Relaxed structures from a DFT study of an adatom of Zr on free-standing monolayer 1T-ZrSe2

They can include metastable forms and reference structures, such as a clean host or a free molecule. Learned potentials proposed many of the starting structures, and made any amorphous part.

A slab (Se72Zr37, charge +2, net moment 2 μB), relaxed in HSE06:
109
Lattice="22.7534 0 0 -11.3767 19.705 0 0 0 19" pbc="T T F"
Se 1.931 1.118 7.392
Se 5.695 1.109 7.415
Se 9.485 1.118 7.425
Se 13.241 1.146 7.403
Se -0.002 4.368 7.431
Se 3.806 4.382 7.423
Se -1.905 7.646 7.414
Se 1.904 7.65 7.406
Se 5.709 7.657 7.441
Se 17.067 7.654 7.438
Se -3.803 10.936 7.4
Se -0.002 10.934 7.379
Se 3.815 10.933 7.408
Se 7.611 10.891 7.419
Se 15.163 10.947 7.436
Se -5.706 14.227 7.404
Se -1.905 14.23 7.371
Se 1.908 14.234 7.386
Se 5.734 14.216 7.427
Se -7.597 17.519 7.42
Se -3.799 17.527 7.389
Se 0.003 17.538 7.392
Se 3.804 17.559 7.414
Se 17.092 1.085 7.488
Se 20.835 1.081 7.469
Se 7.597 4.39 7.453
Se 11.38 4.391 7.463
Se 15.169 4.375 7.469
Se 18.963 4.36 7.458
Se 9.489 7.662 7.471
Se 13.27 7.66 7.465
Se 11.371 10.944 7.474
Se 13.255 14.239 7.452
Se 9.48 14.254 7.494
Se 7.618 17.535 7.524
Se 11.351 17.506 7.466
Zr 5.585 16.363 8.841
Zr 0.107 0.062 8.902
Zr 15.038 0.114 8.911
Zr 1.874 9.832 8.943
Zr 7.618 12.96 8.927
Zr -3.797 13.128 8.95
Zr -0.019 13.125 8.917
Zr -1.924 16.41 8.927
Zr 3.837 0 8.993
Zr 7.579 0.004 8.967
Zr 11.318 0 9.002
Zr -1.875 3.293 9.017
Zr 1.918 3.322 9.001
Zr 5.697 3.288 9.005
Zr 9.468 3.29 9.029
Zr 13.246 3.346 9.045
Zr 17.069 3.308 9.021
Zr -3.785 6.569 9.003
Zr -0.007 6.572 8.971
Zr 3.794 6.56 8.983
Zr 7.584 6.555 9.04
Zr 11.381 6.57 9.036
Zr 15.186 6.586 9.007
Zr -1.905 9.85 8.957
Zr 5.658 9.8 9.023
Zr -5.681 9.854 8.989
Zr 13.298 9.857 9.008
Zr -7.576 13.138 8.994
Zr 3.749 13.084 8.966
Zr 11.404 13.127 9.022
Zr -9.457 16.432 9.008
Zr -5.687 16.412 8.956
Zr 1.83 16.411 8.957
Zr 9.508 16.412 9.048
Zr 18.968 0.022 9.057
Zr 9.523 9.797 9.059
Se 0.036 2.188 10.549
Se -3.778 8.768 10.547
Se 0.003 8.769 10.526
Se -1.886 12.05 10.507
Se 1.882 12.046 10.514
Se 5.686 12.04 10.527
Se -5.672 12.051 10.542
Se -3.779 15.325 10.512
Se -0.005 15.317 10.505
Se 3.799 15.333 10.499
Se -9.46 18.638 10.541
Se -5.672 18.6 10.539
Se -1.906 18.586 10.533
Se 1.89 18.612 10.512
Se 3.799 2.189 10.551
Se 7.58 2.172 10.563
Se 11.371 2.178 10.572
Se 15.159 2.163 10.572
Se 18.971 2.189 10.611
Se -1.881 5.482 10.563
Se 1.895 5.487 10.553
Se 5.674 5.471 10.572
Se 9.484 5.47 10.595
Se 13.287 5.484 10.603
Se 17.075 5.476 10.581
Se 3.766 8.759 10.552
Se 7.575 8.754 10.587
Se 11.399 8.76 10.608
Se 15.186 8.765 10.572
Se 9.459 12.048 10.581
Se 13.286 12.049 10.579
Se -7.565 15.335 10.553
Se 11.387 15.335 10.605
Se 7.524 15.235 10.667
Se 5.565 18.608 10.661
Se 9.657 18.705 10.685
Zr 7.619 17.549 11.629

A slab (Se72Zr37, charge +1, net moment 3 μB), relaxed in HSE06:
109
Lattice="22.7534 0 0 -11.3767 19.705 0 0 0 19" pbc="T T F"
Se 1.91 1.102 7.399
Se 5.686 1.093 7.401
Se 9.485 1.093 7.402
Se 13.26 1.103 7.4
Se -0.01 4.37 7.428
Se 3.789 4.377 7.401
Se 7.585 4.379 7.398
Se 11.381 4.377 7.402
Se 15.18 4.37 7.429
Se 18.962 4.363 7.45
Se -1.904 7.662 7.421
Se 1.889 7.667 7.407
Se 5.689 7.667 7.4
Se 9.482 7.667 7.401
Se 13.281 7.667 7.408
Se 17.074 7.661 7.422
Se -3.792 10.947 7.42
Se 7.585 10.931 7.398
Se -0.002 10.956 7.421
Se 3.796 10.961 7.427
Se 11.375 10.961 7.428
Se 15.173 10.955 7.421
Se -5.694 14.225 7.421
Se -1.89 14.225 7.421
Se 1.911 14.24 7.449
Se 13.259 14.24 7.449
Se -7.597 17.511 7.428
Se -3.792 17.508 7.408
Se 0.014 17.512 7.428
Se 17.095 1.076 7.48
Se 20.829 1.076 7.48
Se 5.691 14.267 7.479
Se 9.479 14.266 7.479
Se 3.824 17.501 7.48
Se 11.347 17.5 7.479
Se 7.585 17.516 7.552
Zr 0.081 0.047 8.928
Zr 15.087 0.047 8.927
Zr 7.586 13.041 8.925
Zr 7.585 0.001 8.956
Zr -1.885 3.292 9.011
Zr 1.91 3.315 8.988
Zr 5.695 3.288 8.966
Zr 9.475 3.288 8.966
Zr 13.26 3.316 8.99
Zr 17.056 3.291 9.012
Zr -3.792 6.567 8.994
Zr -0.005 6.578 8.971
Zr 3.793 6.568 8.955
Zr 7.585 6.562 8.966
Zr 11.377 6.568 8.956
Zr 15.176 6.578 8.971
Zr 5.668 9.824 8.988
Zr 9.502 9.825 8.988
Zr -5.684 9.855 8.984
Zr -1.899 9.854 8.984
Zr 1.885 9.853 8.97
Zr 13.285 9.852 8.971
Zr -7.584 13.137 8.994
Zr -3.791 13.133 8.983
Zr 0.002 13.137 8.994
Zr 3.791 13.124 9.01
Zr 11.38 13.124 9.01
Zr -9.468 16.425 9.011
Zr -5.683 16.411 8.972
Zr -1.902 16.411 8.971
Zr 1.884 16.425 9.01
Zr -7.55 19.701 8.989
Zr -0.034 19.701 8.99
Zr 18.963 0.015 9.079
Zr 5.675 16.413 9.08
Zr 9.495 16.413 9.078
Se 0.031 2.195 10.55
Se 3.804 2.196 10.533
Se 7.585 2.188 10.525
Se 11.366 2.196 10.534
Se 1.902 5.486 10.537
Se 5.688 5.475 10.524
Se 9.482 5.475 10.524
Se 13.268 5.486 10.538
Se 3.785 8.748 10.537
Se 7.585 8.745 10.532
Se 11.385 8.748 10.538
Se -3.791 8.761 10.548
Se 0.003 8.757 10.54
Se 15.168 8.757 10.541
Se -5.686 12.041 10.549
Se -1.897 12.041 10.548
Se 5.7 12.013 10.548
Se 9.47 12.014 10.548
Se -3.791 15.328 10.541
Se -9.46 18.634 10.55
Se -5.675 18.609 10.538
Se -1.909 18.609 10.539
Se 1.877 18.634 10.55
Se 15.139 2.195 10.55
Se 18.962 2.207 10.611
Se -1.888 5.483 10.557
Se 17.058 5.483 10.558
Se 1.893 12.031 10.557
Se 13.277 12.031 10.557
Se -7.572 15.328 10.557
Se -0.01 15.329 10.557
Se 3.778 15.317 10.61
Se 11.392 15.318 10.61
Se 7.586 15.149 10.701
Se 5.536 18.699 10.702
Se 9.634 18.698 10.702
Zr 7.584 17.515 11.602

A slab (Se72Zr37, charge +1, net moment 1 μB), relaxed in HSE06:
109
Lattice="22.7534 0 0 -11.3767 19.705 0 0 0 19" pbc="T T F"
Se 1.907 1.106 7.327
Se 5.743 1.147 7.347
Se 17.018 1.14 7.336
Se 20.828 1.112 7.332
Se 3.857 4.403 7.344
Se 18.898 4.398 7.337
Se 9.492 14.163 7.343
Se 13.255 14.157 7.346
Se 11.372 17.501 7.326
Se 9.486 1.115 7.384
Se 13.267 1.115 7.386
Se -0.005 4.361 7.376
Se 7.601 4.394 7.409
Se 11.375 4.391 7.411
Se 15.146 4.392 7.401
Se -1.908 7.658 7.359
Se 1.906 7.66 7.366
Se 5.707 7.658 7.391
Se 9.489 7.658 7.421
Se 13.262 7.659 7.411
Se 17.045 7.658 7.386
Se -3.799 10.943 7.364
Se -0.002 10.947 7.354
Se 3.798 10.944 7.368
Se 7.598 10.934 7.391
Se 11.372 10.926 7.409
Se 15.154 10.933 7.384
Se -5.698 14.225 7.359
Se -1.897 14.232 7.355
Se 1.896 14.234 7.353
Se 5.696 14.224 7.366
Se -7.606 17.529 7.367
Se -3.791 17.528 7.358
Se 0 17.524 7.364
Se 3.791 17.529 7.358
Se 7.598 17.529 7.375
Zr 3.895 0.078 8.805
Zr 18.861 0.079 8.826
Zr 2.014 3.338 8.811
Zr 20.739 3.332 8.826
Zr 9.494 16.292 8.81
Zr 13.257 16.293 8.802
Zr 22.745 0.005 8.856
Zr -3.803 6.602 8.947
Zr -0.006 6.569 8.915
Zr 3.797 6.613 8.95
Zr -5.682 9.849 8.931
Zr -1.893 9.855 8.918
Zr 1.884 9.861 8.916
Zr 5.682 9.856 8.934
Zr -7.546 13.105 8.947
Zr -3.783 13.138 8.917
Zr -0.002 13.138 8.922
Zr 3.78 13.144 8.916
Zr 7.549 13.111 8.95
Zr -5.685 16.419 8.914
Zr -1.892 16.412 8.916
Zr 1.896 16.418 8.918
Zr 5.686 16.427 8.914
Zr -3.745 19.688 8.947
Zr 0.007 19.701 8.931
Zr 3.759 19.698 8.946
Zr 5.764 3.324 8.992
Zr 9.509 3.287 8.981
Zr 13.261 3.287 8.976
Zr 17.001 3.322 8.98
Zr 7.603 6.581 8.986
Zr 11.383 6.565 9.002
Zr 15.161 6.577 8.976
Zr 9.479 9.831 8.986
Zr 13.285 9.828 8.981
Zr 11.38 13.052 8.992
Se 3.781 2.182 10.459
Se 7.591 2.176 10.534
Se 11.379 2.168 10.531
Se 15.164 2.179 10.534
Se 18.967 2.187 10.47
Se 1.903 5.444 10.467
Se -1.901 5.454 10.466
Se 5.682 5.484 10.531
Se 13.281 5.469 10.546
Se 17.072 5.483 10.534
Se -3.783 8.767 10.507
Se 0.001 8.75 10.481
Se 3.781 8.768 10.507
Se 7.567 8.768 10.534
Se 15.189 8.767 10.531
Se -5.671 12.046 10.502
Se -1.895 12.042 10.485
Se 1.895 12.043 10.482
Se 5.674 12.047 10.507
Se 9.468 12.043 10.531
Se 13.288 12.044 10.534
Se -7.613 15.336 10.46
Se -3.8 15.331 10.478
Se 0 15.326 10.484
Se 3.8 15.33 10.48
Se 7.614 15.336 10.466
Se 11.379 15.34 10.458
Se -9.406 18.566 10.535
Se -5.711 18.63 10.461
Se -1.89 18.594 10.502
Se 1.893 18.599 10.507
Se 5.704 18.624 10.466
Se 9.409 18.581 10.549
Se -0.01 2.267 10.55
Se 9.48 5.47 10.553
Se 11.38 8.761 10.553
Zr -11.366 19.699 11.674

A slab (Se72Zr37, net moment 2 μB), relaxed in HSE06:
109
Lattice="22.7534 0 0 -11.3767 19.705 0 0 0 19" pbc="T T F"
Se 1.902 1.097 7.427
Se 5.686 1.09 7.426
Se 9.486 1.091 7.426
Se 13.269 1.098 7.427
Se 3.788 4.377 7.426
Se 7.586 4.379 7.423
Se 11.384 4.378 7.426
Se 1.886 7.67 7.438
Se 5.689 7.669 7.427
Se 9.484 7.669 7.427
Se 13.286 7.67 7.439
Se 7.586 10.942 7.429
Se -3.791 17.502 7.438
Se 7.586 17.516 7.424
Se 17.099 1.059 7.508
Se 20.827 1.059 7.508
Se -0.018 4.365 7.456
Se 15.19 4.366 7.457
Se 18.963 4.355 7.479
Se -1.905 7.659 7.456
Se 17.077 7.659 7.456
Se -3.791 10.947 7.456
Se 0 10.959 7.456
Se 3.796 10.971 7.458
Se 11.376 10.971 7.458
Se 15.173 10.958 7.457
Se -5.696 14.224 7.456
Se -1.886 14.224 7.456
Se 1.918 14.243 7.48
Se 13.254 14.243 7.481
Se 5.704 14.277 7.509
Se 9.468 14.277 7.509
Se -7.604 17.505 7.457
Se 0.023 17.505 7.457
Se 3.84 17.505 7.508
Se 11.332 17.505 7.508
Zr 0.045 0.025 8.961
Zr 15.125 0.026 8.96
Zr 1.897 3.3 9.005
Zr 5.691 3.285 8.986
Zr 9.481 3.285 8.986
Zr 13.274 3.301 9.006
Zr 17.075 3.254 9.043
Zr 20.85 3.254 9.042
Zr -0.006 6.565 9.002
Zr 3.791 6.569 8.978
Zr 7.586 6.567 8.987
Zr 11.381 6.57 8.979
Zr 15.179 6.565 9.003
Zr 18.963 6.554 9.032
Zr 5.675 9.844 9.007
Zr 9.497 9.844 9.007
Zr -5.687 9.852 9.018
Zr -1.894 9.852 9.017
Zr 1.896 9.861 9.003
Zr 13.276 9.861 9.004
Zr -3.791 13.137 9.018
Zr 0.013 13.143 9.033
Zr 7.586 13.084 8.962
Zr 15.159 13.143 9.033
Zr 3.816 13.159 9.043
Zr 11.356 13.159 9.044
Zr -5.694 16.415 9.003
Zr -1.888 16.415 9.003
Zr 1.927 16.429 9.043
Zr 13.244 16.429 9.043
Zr -7.569 19.696 9.005
Zr -3.791 19.702 8.978
Zr -0.014 19.697 9.006
Zr 5.78 16.474 9.113
Zr 9.391 16.474 9.113
Zr 7.586 19.599 9.113
Se 7.586 2.189 10.545
Se 5.689 5.474 10.545
Se 9.483 5.474 10.545
Se 0.031 2.2 10.579
Se 3.803 2.195 10.553
Se 11.369 2.195 10.554
Se 15.141 2.199 10.579
Se 18.963 2.172 10.631
Se -1.887 5.473 10.584
Se 1.905 5.481 10.56
Se 13.267 5.481 10.561
Se 17.059 5.473 10.585
Se 3.79 8.747 10.561
Se 7.586 8.747 10.555
Se 11.382 8.747 10.562
Se -3.79 8.758 10.58
Se 0.006 8.755 10.568
Se 15.166 8.755 10.569
Se -5.686 12.041 10.58
Se -1.895 12.041 10.58
Se 1.902 12.036 10.585
Se 5.696 12.011 10.58
Se 9.476 12.012 10.58
Se 13.27 12.036 10.586
Se -7.58 15.333 10.585
Se -3.791 15.331 10.569
Se -0.002 15.333 10.585
Se 3.809 15.335 10.631
Se 11.363 15.335 10.631
Se -9.455 18.631 10.579
Se -5.676 18.613 10.561
Se -1.905 18.613 10.561
Se 1.874 18.631 10.579
Se 7.586 15.121 10.759
Se 5.511 18.714 10.758
Se 9.661 18.714 10.759
Zr 7.586 17.517 11.577

A slab (Se72Zr37, charge +2, net moment 2 μB), relaxed in rev-vdW-DF2:
109
Lattice="22.6628 0 0 -11.3314 19.6266 0 0 0 19" pbc="T T F"
Se 1.897 1.103 7.421
Se 5.671 1.116 7.433
Se 9.445 1.118 7.431
Se 13.214 1.123 7.433
Se 16.985 1.121 7.423
Se 0.037 4.345 7.403
Se 3.855 4.391 7.401
Se 15.041 4.399 7.41
Se 18.851 4.354 7.422
Se -1.884 7.614 7.396
Se 1.915 7.618 7.413
Se 16.966 7.621 7.431
Se -3.788 10.894 7.38
Se 0.013 10.893 7.373
Se 3.807 10.886 7.405
Se 15.086 10.887 7.428
Se 9.455 14.093 7.4
Se -5.679 14.173 7.387
Se -1.89 14.176 7.366
Se 1.904 14.169 7.373
Se 5.691 14.16 7.413
Se 13.201 14.158 7.431
Se 7.586 17.423 7.403
Se 11.324 17.432 7.418
Se -7.569 17.454 7.406
Se -3.782 17.458 7.388
Se 0.004 17.46 7.381
Se 3.796 17.451 7.397
Se 20.79 1.079 7.453
Se 7.572 4.374 7.468
Se 11.327 4.38 7.481
Se 5.697 7.623 7.457
Se 9.451 7.627 7.498
Se 13.201 7.626 7.48
Se 7.577 10.88 7.455
Se 11.328 10.881 7.465
Zr -1.884 3.375 8.857
Zr 2.058 3.36 8.924
Zr 16.822 3.371 8.939
Zr -1.885 9.835 8.947
Zr -0.001 13.086 8.946
Zr 9.45 16.167 8.923
Zr 1.873 16.342 8.949
Zr -11.261 19.585 8.912
Zr 7.469 19.571 8.862
Zr -3.787 6.603 8.993
Zr 0.026 6.598 8.996
Zr 3.816 6.596 9.048
Zr -5.663 9.836 8.984
Zr 1.895 9.831 8.97
Zr 5.672 9.811 9.034
Zr 7.528 13.025 9.046
Zr -7.534 13.079 8.985
Zr -3.769 13.09 8.955
Zr 3.766 13.071 8.97
Zr -9.413 16.32 9.003
Zr -5.657 16.35 8.966
Zr -1.889 16.344 8.956
Zr 5.633 16.306 8.997
Zr -7.508 19.617 9.002
Zr -3.762 19.611 8.986
Zr -0.017 19.612 8.986
Zr 3.722 19.604 8.994
Zr 5.736 3.271 9.065
Zr 9.442 3.275 9.059
Zr 13.151 3.269 9.081
Zr 11.321 6.549 9.1
Zr 7.568 6.552 9.089
Zr 15.076 6.603 9.078
Zr 9.442 9.797 9.088
Zr 13.216 9.813 9.056
Zr 11.366 13.025 9.061
Se -1.883 11.994 10.538
Se -3.771 15.261 10.548
Se 0.002 15.26 10.539
Se 7.559 2.145 10.63
Se 11.328 2.141 10.639
Se 3.761 2.185 10.593
Se 15.129 2.175 10.589
Se 18.824 2.218 10.648
Se -1.886 5.422 10.552
Se 1.891 5.446 10.575
Se 17.012 5.439 10.587
Se 5.656 5.451 10.638
Se -3.755 8.732 10.571
Se -0.007 8.732 10.567
Se 3.753 8.745 10.612
Se 15.141 8.746 10.637
Se -5.646 12.003 10.567
Se 1.875 12.002 10.553
Se 5.635 12.004 10.611
Se 9.439 12.003 10.636
Se 13.253 12.008 10.627
Se -7.541 15.269 10.578
Se 3.767 15.266 10.568
Se 7.562 15.265 10.576
Se 11.32 15.275 10.592
Se -9.465 18.549 10.578
Se -5.663 18.522 10.578
Se -1.887 18.515 10.569
Se 1.892 18.513 10.572
Se 5.693 18.548 10.555
Se 0.096 2.256 10.651
Se 9.441 5.434 10.666
Se 13.226 5.449 10.655
Se 7.538 8.733 10.658
Se 11.346 8.734 10.665
Se 9.427 18.41 10.651
Zr 20.8 1.073 11.634

A slab (Se72Zr37, charge +1, net moment 3 μB), relaxed in rev-vdW-DF2:
109
Lattice="22.6628 0 0 -11.3314 19.6266 0 0 0 19" pbc="T T F"
Se 1.935 1.116 7.391
Se 5.67 1.104 7.434
Se 9.44 1.104 7.434
Se 13.175 1.117 7.391
Se 16.988 1.087 7.417
Se 20.784 1.084 7.419
Se 0.014 4.349 7.419
Se 15.096 4.35 7.42
Se 18.886 4.342 7.409
Se 3.792 4.358 7.434
Se 11.319 4.358 7.434
Se -1.882 7.624 7.389
Se 1.903 7.625 7.408
Se 5.677 7.623 7.434
Se 9.434 7.623 7.435
Se 13.208 7.625 7.409
Se 16.993 7.624 7.389
Se -3.776 10.903 7.38
Se 0.011 10.903 7.389
Se 3.795 10.898 7.42
Se 7.556 10.851 7.392
Se 11.316 10.898 7.42
Se 15.1 10.903 7.39
Se -5.67 14.184 7.389
Se -1.883 14.184 7.389
Se 1.906 14.184 7.408
Se 5.676 14.169 7.418
Se 9.435 14.168 7.417
Se 13.204 14.184 7.409
Se -7.557 17.463 7.419
Se -3.776 17.461 7.408
Se 0.005 17.463 7.419
Se 3.778 17.457 7.417
Se 11.332 17.456 7.42
Se 7.555 4.362 7.455
Se 7.556 17.446 7.458
Zr 0.13 0.075 8.936
Zr 14.981 0.074 8.934
Zr 18.884 0.064 8.933
Zr 7.556 12.936 8.935
Zr 5.611 16.324 8.932
Zr 9.499 16.32 8.933
Zr 3.826 0.001 9.033
Zr 7.555 0.005 9.014
Zr 11.285 0.001 9.033
Zr -1.874 3.3 9.003
Zr 1.915 3.312 9.033
Zr 5.676 3.276 9.044
Zr 9.435 3.277 9.044
Zr 13.196 3.312 9.033
Zr 16.984 3.299 9.004
Zr -3.777 6.548 8.968
Zr 3.783 6.54 9.015
Zr 7.555 6.532 9.044
Zr 11.328 6.54 9.015
Zr 0.002 6.554 8.979
Zr 15.109 6.553 8.98
Zr -5.661 9.815 8.964
Zr -1.891 9.815 8.964
Zr 1.88 9.807 8.98
Zr 5.644 9.772 9.034
Zr 9.467 9.772 9.034
Zr 13.231 9.806 8.981
Zr -7.548 13.081 8.968
Zr -3.776 13.08 8.964
Zr -0.004 13.081 8.967
Zr 3.761 13.059 9.003
Zr 11.351 13.057 9.004
Zr -9.41 16.353 9.004
Zr -5.654 16.35 8.98
Zr -1.898 16.351 8.98
Zr 1.857 16.353 9.002
Se -1.889 11.993 10.55
Se 0.008 2.175 10.586
Se 3.776 2.18 10.611
Se 7.555 2.168 10.62
Se 11.334 2.18 10.611
Se 15.103 2.175 10.586
Se 18.887 2.162 10.584
Se -1.894 5.458 10.574
Se 1.873 5.469 10.602
Se 5.656 5.458 10.621
Se 9.455 5.458 10.621
Se 13.238 5.468 10.602
Se 17.005 5.459 10.575
Se -3.776 8.724 10.55
Se -0.009 8.729 10.563
Se 3.755 8.729 10.602
Se 7.555 8.725 10.612
Se 11.356 8.729 10.603
Se 15.12 8.729 10.564
Se -5.663 11.993 10.55
Se 1.881 11.997 10.574
Se 5.675 11.991 10.586
Se 9.435 11.991 10.587
Se 13.23 11.997 10.576
Se -7.551 15.256 10.575
Se -3.776 15.253 10.563
Se -0.001 15.256 10.574
Se 3.795 15.275 10.583
Se 11.316 15.275 10.585
Se -9.443 18.545 10.586
Se -5.658 18.513 10.602
Se -1.894 18.513 10.602
Se 1.892 18.545 10.585
Se 7.554 15.135 10.658
Se 5.553 18.601 10.658
Se 9.556 18.601 10.658
Zr 7.555 17.446 11.62

A slab (Se72Zr37, net moment 2 μB), relaxed in rev-vdW-DF2:
109
Lattice="22.6628 0 0 -11.3314 19.6266 0 0 0 19" pbc="T T F"
Se 1.909 1.102 7.414
Se 5.664 1.093 7.432
Se 9.447 1.093 7.433
Se 13.201 1.102 7.416
Se -0.007 4.345 7.444
Se 15.117 4.345 7.446
Se 3.779 4.358 7.431
Se 7.555 4.362 7.439
Se 11.332 4.358 7.433
Se -1.893 7.624 7.429
Se 1.888 7.634 7.426
Se 5.67 7.633 7.431
Se 9.44 7.633 7.432
Se 13.222 7.633 7.429
Se 17.002 7.623 7.43
Se -3.777 10.904 7.422
Se 0.006 10.913 7.428
Se 3.789 10.919 7.443
Se 7.555 10.88 7.413
Se 11.321 10.918 7.444
Se 15.104 10.912 7.429
Se -5.676 14.176 7.429
Se -1.878 14.176 7.429
Se -7.572 17.448 7.444
Se -3.777 17.445 7.428
Se 0.019 17.449 7.445
Se 7.554 17.447 7.392
Se 17.009 1.065 7.475
Se 20.762 1.063 7.475
Se 18.886 4.334 7.453
Se 1.913 14.189 7.451
Se 5.684 14.2 7.474
Se 9.426 14.198 7.473
Se 13.197 14.189 7.451
Se 11.302 17.45 7.475
Se 3.806 17.45 7.474
Zr 0.084 0.049 8.976
Zr 7.555 -0.001 9.006
Zr 15.028 0.047 8.978
Zr 1.897 3.296 9.032
Zr 5.67 3.273 9.025
Zr 9.44 3.273 9.025
Zr 13.214 3.294 9.035
Zr 17.002 3.253 9.046
Zr 20.77 3.255 9.044
Zr -0.005 6.541 9.006
Zr 3.776 6.543 9.004
Zr 7.555 6.539 9.025
Zr 11.334 6.542 9.006
Zr 15.115 6.539 9.009
Zr 18.886 6.531 9.022
Zr -5.666 9.813 9.006
Zr -1.888 9.813 9.005
Zr 1.888 9.819 9.006
Zr 5.648 9.794 9.032
Zr 9.462 9.794 9.033
Zr 13.222 9.818 9.008
Zr 7.556 12.986 8.973
Zr -3.776 13.086 9.005
Zr 0.01 13.09 9.02
Zr 3.79 13.098 9.043
Zr 11.321 13.096 9.043
Zr 15.1 13.09 9.021
Zr -5.67 16.353 9.008
Zr -1.884 16.353 9.008
Zr 1.904 16.36 9.044
Zr 5.712 16.383 9.035
Zr 9.397 16.38 9.035
Zr 13.204 16.361 9.043
Zr -7.529 19.622 9.033
Zr -0.023 19.622 9.035
Zr 7.554 19.572 9.037
Se 18.887 2.15 10.64
Se 0.019 2.188 10.617
Se 3.782 2.184 10.606
Se 7.555 2.174 10.602
Se 11.327 2.184 10.608
Se 15.092 2.188 10.62
Se -1.887 5.452 10.607
Se 1.885 5.465 10.605
Se 5.66 5.456 10.601
Se 9.449 5.456 10.602
Se 13.224 5.465 10.608
Se 16.998 5.453 10.609
Se -3.776 8.725 10.59
Se -0.001 8.725 10.589
Se 3.765 8.721 10.605
Se 7.555 8.718 10.606
Se 11.345 8.721 10.607
Se 15.111 8.725 10.591
Se -5.664 11.994 10.59
Se -1.889 11.994 10.589
Se 1.889 11.994 10.606
Se 5.67 11.975 10.616
Se 9.44 11.976 10.617
Se 13.22 11.995 10.607
Se -7.554 15.266 10.607
Se -3.777 15.263 10.59
Se 0 15.265 10.607
Se 3.805 15.281 10.638
Se 11.304 15.281 10.638
Se -9.427 18.548 10.617
Se -5.656 18.527 10.606
Se -1.897 18.527 10.607
Se 1.874 18.548 10.619
Se 7.554 15.084 10.75
Se 9.6 18.627 10.75
Se 5.509 18.626 10.752
Zr 7.556 17.445 11.608

A slab (Se72Zr37, charge -1, net moment 1 μB), relaxed in rev-vdW-DF2:
109
Lattice="22.6628 0 0 -11.3314 19.6266 0 0 0 19" pbc="T T F"
Se 5.663 1.102 7.42
Se 9.429 1.092 7.417
Se 13.218 1.088 7.399
Se 16.988 1.097 7.385
Se 7.541 4.364 7.433
Se 11.323 4.367 7.414
Se 15.11 4.365 7.399
Se 18.912 4.35 7.438
Se 9.435 7.643 7.434
Se 13.212 7.644 7.419
Se 17.009 7.641 7.426
Se -3.776 10.91 7.45
Se 11.32 10.901 7.422
Se 15.102 10.926 7.45
Se -1.894 14.17 7.449
Se -3.8 17.44 7.448
Se -0.001 17.432 7.424
Se 3.8 17.429 7.437
Se 11.314 17.457 7.415
Se 1.865 1.076 7.488
Se 20.81 1.073 7.458
Se 0.001 4.342 7.475
Se 3.761 4.351 7.468
Se -1.876 7.626 7.456
Se 1.88 7.627 7.469
Se 5.653 7.64 7.455
Se 0.005 10.9 7.46
Se 3.778 10.913 7.469
Se 7.556 10.922 7.468
Se -5.687 14.187 7.468
Se 1.901 14.167 7.455
Se 5.683 14.184 7.474
Se 9.445 14.201 7.488
Se 13.202 14.197 7.483
Se -7.583 17.449 7.481
Se 7.587 17.425 7.457
Zr 3.819 0.038 9.001
Zr 11.337 -0.001 8.982
Zr 18.859 0.016 8.952
Zr 5.663 3.282 9.037
Zr 9.445 3.268 9.002
Zr 13.225 3.268 8.981
Zr 17.006 3.27 8.993
Zr 3.769 6.534 9.04
Zr 7.554 6.542 9.016
Zr 11.335 6.542 9.003
Zr 15.112 6.538 8.984
Zr 18.889 6.527 9.02
Zr -1.891 9.807 9.037
Zr 1.89 9.812 9.05
Zr 5.669 9.824 9.04
Zr 9.432 9.81 9.038
Zr 13.226 9.812 9.026
Zr 16.99 9.814 9.02
Zr 11.32 13.029 9.004
Zr -3.787 13.09 9.038
Zr 0.004 13.09 9.036
Zr -1.893 16.361 9.018
Zr 1.904 16.36 9.018
Zr 13.174 16.382 9.039
Zr -3.773 19.622 9.023
Zr 3.783 19.62 8.992
Zr 1.873 3.23 9.061
Zr 20.776 3.219 9.053
Zr -0.003 6.515 9.061
Zr 3.798 13.1 9.06
Zr 7.58 13.118 9.061
Zr 15.09 13.1 9.061
Zr -5.688 16.364 9.061
Zr 5.71 16.38 9.053
Zr 9.515 16.396 9.101
Zr 11.332 19.542 9.105
Se 3.796 2.182 10.641
Se 7.566 2.182 10.6
Se 11.339 2.178 10.574
Se 15.105 2.182 10.569
Se 18.848 2.188 10.61
Se -1.903 5.441 10.624
Se 1.89 5.444 10.636
Se 9.447 5.449 10.59
Se 13.226 5.446 10.575
Se 5.67 5.455 10.62
Se 16.987 5.452 10.585
Se -3.784 8.718 10.605
Se -0.006 8.723 10.625
Se 3.78 8.721 10.625
Se 7.553 8.718 10.621
Se 11.336 8.712 10.602
Se 15.113 8.71 10.597
Se -5.667 11.991 10.621
Se -1.892 11.997 10.613
Se 1.886 12 10.625
Se 5.672 11.997 10.635
Se 9.45 11.978 10.642
Se 13.222 11.965 10.627
Se -3.775 15.269 10.62
Se 0.001 15.274 10.604
Se 3.779 15.283 10.623
Se -1.875 18.539 10.595
Se 1.883 18.545 10.584
Se -5.639 18.551 10.625
Se 5.64 18.565 10.609
Se -0.004 2.152 10.673
Se -7.577 15.278 10.653
Se 7.577 15.283 10.671
Se 9.249 18.646 10.744
Se 11.356 15.094 10.769
Se -9.279 18.601 10.768
Zr 11.301 17.466 11.615
